Relaxed surfaces of HfZrN2 (P4/mmm)

Miller indices refer to the conventional cell with roughly a = 3.2 Å, c = 4.5 Å. A slab's termination, or an adsorbate's site, needn't be the most stable one. Unless it was free, the lattice is the bulk crystal's, which may come from another functional.

A (110) slab with O added as an adsorbate (8 Hf, 16 N, 1 O and 8 Zr atoms), relaxed in r2SCAN with the first 16 atoms held:
33
Lattice="4.5558 4.556 0 -4.5558 4.556 0 0 0 21.8337" pbc="T T F"
N -2.278 2.278 6.186
N 2.278 2.278 6.186
N 0 0 6.252
Zr 0 2.278 6.349
N 0 4.556 6.252
Zr 0 6.834 6.349
Hf -2.278 4.556 6.38
Hf 2.278 4.556 6.38
N 0 2.278 8.46
N -2.278 4.556 8.472
N 2.278 4.556 8.472
N 0 6.834 8.46
Hf 0 0 8.592
Zr -2.278 2.278 8.574
Zr 2.278 2.278 8.574
Hf 0 4.556 8.592
Zr 0.022 2.256 10.732
Hf -2.31 4.589 10.734
Hf 2.318 4.512 10.762
Zr -0.04 6.871 10.755
N 0.018 4.57 10.863
N 2.261 6.814 10.883
N 2.276 2.281 10.984
N 4.553 4.557 10.968
N -0.102 2.401 12.916
N -2.172 4.469 12.876
Hf 0 4.565 12.926
Zr -2.279 2.286 12.965
N 2.276 4.545 13.126
Hf 0.06 0.059 13.249
N -0.013 6.835 13.18
Zr 2.169 2.171 13.311
O -3.469 5.626 14.668

A (110) slab with O added as an adsorbate (8 Hf, 16 N, 1 O and 8 Zr atoms), relaxed in r2SCAN with the first 16 atoms held:
33
Lattice="4.5558 4.556 0 -4.5558 4.556 0 0 0 21.8337" pbc="T T F"
N -2.278 2.278 6.186
N 2.278 2.278 6.186
N 0 0 6.252
Zr 0 2.278 6.349
N 0 4.556 6.252
Zr 0 6.834 6.349
Hf -2.278 4.556 6.38
Hf 2.278 4.556 6.38
N 0 2.278 8.46
N -2.278 4.556 8.472
N 2.278 4.556 8.472
N 0 6.834 8.46
Hf 0 0 8.592
Zr -2.278 2.278 8.574
Zr 2.278 2.278 8.574
Hf 0 4.556 8.592
Zr 0 2.241 10.737
Hf -2.324 4.556 10.747
Hf 2.324 4.556 10.747
Zr 0 6.871 10.737
N 0 0 10.861
N -2.278 2.278 10.92
N 2.278 2.278 10.92
N 0.001 4.556 10.913
Zr -2.278 2.279 13.022
N -2.244 4.556 13.025
Hf 0.001 4.556 12.968
N 2.244 4.556 13.027
Zr -2.278 6.833 13.022
N 0 2.322 13.071
N 0 6.789 13.071
Hf 0 0 13.477
O -4.553 4.556 15.258

A (110) slab with O added as an adsorbate (8 Hf, 16 N, 1 O and 8 Zr atoms), relaxed in r2SCAN with the first 16 atoms held:
33
Lattice="4.5558 4.556 0 -4.5558 4.556 0 0 0 21.8337" pbc="T T F"
N -2.278 2.278 6.186
N 2.278 2.278 6.186
N 0 0 6.252
Zr 0 2.278 6.349
N 0 4.556 6.252
Zr 0 6.834 6.349
Hf -2.278 4.556 6.38
Hf 2.278 4.556 6.38
N 0 2.278 8.46
N -2.278 4.556 8.472
N 2.278 4.556 8.472
N 0 6.834 8.46
Hf 0 0 8.592
Zr -2.278 2.278 8.574
Zr 2.278 2.278 8.574
Hf 0 4.556 8.592
Zr 0.039 2.278 10.745
Zr -0.039 6.834 10.744
Hf 2.278 4.503 10.753
Hf -2.278 4.609 10.753
N 0 0 10.892
N -2.278 2.278 10.93
N 2.278 2.278 10.87
N 0 4.556 10.892
Hf 0 -0.001 12.973
Zr -2.277 2.278 13.005
N -2.278 4.533 13.033
Hf 0 4.557 12.973
N 2.278 4.579 13.033
N -0.033 2.278 13.073
N 0.033 6.834 13.073
Zr 2.277 2.278 13.579
O -2.276 6.834 15.35

A (110) slab (8 Hf, 16 N and 8 Zr atoms), relaxed in r2SCAN with the first 16 atoms held:
32
Lattice="4.5558 4.556 0 -4.5558 4.556 0 0 0 21.8337" pbc="T T F"
N -2.278 2.278 6.186
N 2.278 2.278 6.186
N 0 0 6.252
Zr 0 2.278 6.349
N 0 4.556 6.252
Zr 0 6.834 6.349
Hf -2.278 4.556 6.38
Hf 2.278 4.556 6.38
N 0 2.278 8.46
N -2.278 4.556 8.472
N 2.278 4.556 8.472
N 0 6.834 8.46
Hf 0 0 8.592
Zr -2.278 2.278 8.574
Zr 2.278 2.278 8.574
Hf 0 4.556 8.592
Hf -2.279 4.556 10.738
Hf 2.277 4.556 10.736
Zr -0.001 6.833 10.747
Zr -0.001 2.277 10.751
N 2.278 2.278 10.87
N -0.001 4.556 10.855
N 4.554 4.555 10.855
N 2.276 6.834 10.869
Hf -0.002 0.002 12.943
Hf -0.001 4.555 12.943
Zr -2.279 2.278 12.975
Zr 2.275 2.279 12.976
N -0.002 2.278 13.142
N -2.28 4.557 13.073
N 2.276 4.556 13.071
N -0.002 6.834 13.138
